Relaxed point defects in ZrNbC2 (R-3m)

Each is one defect in a periodic cell, named by the atoms that it adds and removes. Nearby atoms may have rearranged, and its site needn't be the most stable one. Unless it was free, the lattice is the bulk crystal's, which may come from another functional.

Cu in place of one Zr atom (C30CuNb15Zr14), relaxed in r2SCAN:
60
Lattice="-4.8603 8.4183 0 8.1005 -0.9354 -5.3127 -8.1005 -0.9354 -5.3127" pbc="T T T"
Cu -4.858 6.555 -10.027
C -1.63 4.679 -9.25
C -1.643 -0.912 -9.201
C 1.65 -0.916 -9.197
C -3.232 1.875 -9.241
C 0.002 1.862 -9.242
C -4.851 4.647 -9.203
Nb -3.258 -0.008 -7.959
Nb 0.001 -0.009 -7.982
Nb -4.878 2.79 -7.959
Nb -1.636 2.79 -7.988
Nb -6.456 5.625 -7.99
Nb -3.26 5.616 -7.992
C -4.866 0.934 -6.705
C -1.62 0.943 -6.7
C 1.631 0.948 -6.701
C -6.477 3.732 -6.703
C -3.236 3.737 -6.701
C 0.012 3.747 -6.716
C -8.109 6.554 -6.706
C -4.856 6.55 -6.697
C -1.602 6.554 -6.708
Zr -1.624 -0.934 -5.316
Zr 1.632 -0.933 -5.316
Zr 4.928 -0.932 -5.332
Zr -6.512 1.829 -5.315
Zr -3.243 1.867 -5.299
Zr 0.011 1.882 -5.312
Zr 3.257 1.883 -5.302
Zr -8.114 4.666 -5.333
Zr -4.861 4.676 -5.316
Zr -1.603 4.684 -5.337
Zr 1.657 4.728 -5.341
Zr -9.78 7.477 -5.327
C -3.254 -0.007 -3.936
C 0.005 0.004 -3.935
C 3.261 -0.005 -3.937
C -4.863 2.804 -3.926
C -1.615 2.817 -3.942
C 1.626 2.825 -3.938
C -6.489 5.605 -3.939
C -3.227 5.61 -3.942
C 0.019 5.621 -3.945
Nb -6.473 3.749 -2.664
Nb -3.215 3.761 -2.657
Nb 0.021 3.77 -2.691
Nb -8.126 6.54 -2.696
Nb -1.588 6.551 -2.694
Nb -4.831 0.941 -2.644
Nb -1.568 0.922 -2.629
Nb 1.579 0.913 -2.629
Nb -4.852 6.594 -2.635
C 0 1.894 -1.453
C -6.493 7.473 -1.461
C -3.22 7.471 -1.455
C -3.227 1.87 -1.396
C -4.854 4.689 -1.4
C -1.622 4.675 -1.399
Zr -1.593 2.771 -0.015
Zr -3.258 5.651 -0.019

Cu in place of one Nb atom (C30CuNb14Zr15), relaxed in r2SCAN:
60
Lattice="-4.8603 8.4183 0 8.1005 -0.9354 -5.3127 -8.1005 -0.9354 -5.3127" pbc="T T T"
C -1.621 -0.941 -9.227
C 1.615 -0.937 -9.232
C -3.247 1.87 -9.228
C -0.02 1.86 -9.24
C -4.862 4.676 -9.245
C -1.636 4.665 -9.239
Nb 0.004 -0.002 -7.96
Nb -4.864 2.813 -7.974
Nb -1.614 2.813 -7.987
Nb -6.481 5.606 -7.966
Nb -3.237 5.613 -7.968
Nb -3.241 -0.005 -7.942
Nb 3.247 0.009 -7.944
C -4.848 0.945 -6.693
C -1.618 0.932 -6.7
C 1.617 0.921 -6.698
C -6.478 3.743 -6.702
C -3.244 3.745 -6.702
C 0.002 3.742 -6.707
C -4.863 6.545 -6.688
C -8.088 6.552 -6.695
C -1.634 6.55 -6.697
Zr 1.639 4.689 -5.358
Zr -4.838 -0.927 -5.284
Zr 3.229 1.845 -5.282
Zr -6.482 1.872 -5.308
Zr -3.228 1.882 -5.294
Zr 0.011 1.886 -5.331
Zr 6.466 1.858 -5.325
Zr -8.133 4.659 -5.341
Zr -4.863 4.691 -5.276
Zr -1.602 4.678 -5.332
Zr -6.461 7.472 -5.268
Zr -3.256 7.471 -5.284
Zr -0.025 7.486 -5.282
C -3.233 -0.002 -3.916
C 3.236 -0.003 -3.908
C -0.001 0.073 -3.945
C -4.866 2.807 -3.921
C -1.607 2.814 -3.925
C 1.622 2.816 -3.919
C -6.566 5.559 -3.94
C -3.183 5.577 -3.945
C 0.009 5.608 -3.922
Cu -4.471 6.786 -2.768
Nb -0.016 3.726 -2.68
Nb -6.454 3.788 -2.666
Nb -8.042 6.548 -2.658
Nb -1.664 6.534 -2.65
Nb -1.608 0.886 -2.643
Nb 1.592 0.911 -2.639
Nb -3.28 3.773 -2.647
C -3.255 1.861 -1.381
C 0 1.868 -1.386
C -4.867 4.587 -1.367
C -1.634 4.672 -1.392
C -6.556 7.52 -1.367
C -3.167 7.528 -1.347
Zr -3.266 5.613 -0.034
Zr -4.865 8.405 -0.024

Cu in place of one C atom (C29CuNb15Zr15), relaxed in r2SCAN:
60
Lattice="-4.8603 8.4183 0 8.1005 -0.9354 -5.3127 -8.1005 -0.9354 -5.3127" pbc="T T T"
Zr -4.861 6.546 -10.588
C -0.001 1.882 -9.254
C -1.606 4.669 -9.254
C -1.626 -0.929 -9.234
C 1.626 -0.931 -9.233
C -3.242 1.871 -9.234
C -4.862 4.668 -9.236
Nb 0.001 0.185 -8.058
Nb -6.648 5.514 -8.053
Nb -3.076 5.526 -8.057
Nb -3.227 -0.016 -7.971
Nb 3.229 -0.008 -7.972
Nb -4.863 2.835 -7.965
Nb -1.641 2.794 -7.96
Nb 1.629 2.836 -7.941
Nb 0.028 5.604 -7.947
Cu -4.862 6.545 -6.751
C -4.859 0.936 -6.704
C -1.616 0.942 -6.702
C 1.623 0.942 -6.699
C -6.485 3.741 -6.707
C -3.238 3.739 -6.705
C 0.007 3.745 -6.698
C -8.103 6.545 -6.706
C -1.618 6.545 -6.704
Zr -4.869 -0.93 -5.344
Zr 4.869 -0.927 -5.343
Zr -6.479 1.858 -5.346
Zr -3.234 1.873 -5.325
Zr 0.003 1.862 -5.317
Zr 3.244 1.886 -5.313
Zr -8.093 4.682 -5.318
Zr -1.626 4.678 -5.315
Zr 1.623 4.663 -5.32
Zr -1.708 -0.883 -5.207
Zr 1.711 -0.879 -5.211
Zr -4.858 4.575 -5.204
C -3.249 0.008 -3.919
C 0.001 0.007 -3.913
C 3.248 0.012 -3.919
C -4.855 2.795 -3.916
C -1.622 2.801 -3.921
C 1.619 2.802 -3.921
C -6.479 5.613 -3.918
C -3.241 5.607 -3.917
C -0.017 5.598 -3.941
Nb -0.004 3.712 -2.658
Nb -4.864 6.552 -2.657
Nb 1.607 0.949 -2.649
Nb -1.596 0.955 -2.646
Nb -3.219 3.741 -2.64
Nb -1.65 6.534 -2.637
C -3.241 1.874 -1.387
C -0.002 1.869 -1.386
C -4.861 4.678 -1.383
C -1.628 4.675 -1.387
C -6.475 7.481 -1.385
C -3.244 7.481 -1.384
Zr -1.633 2.807 -0.024
Zr -3.252 5.6 -0.016
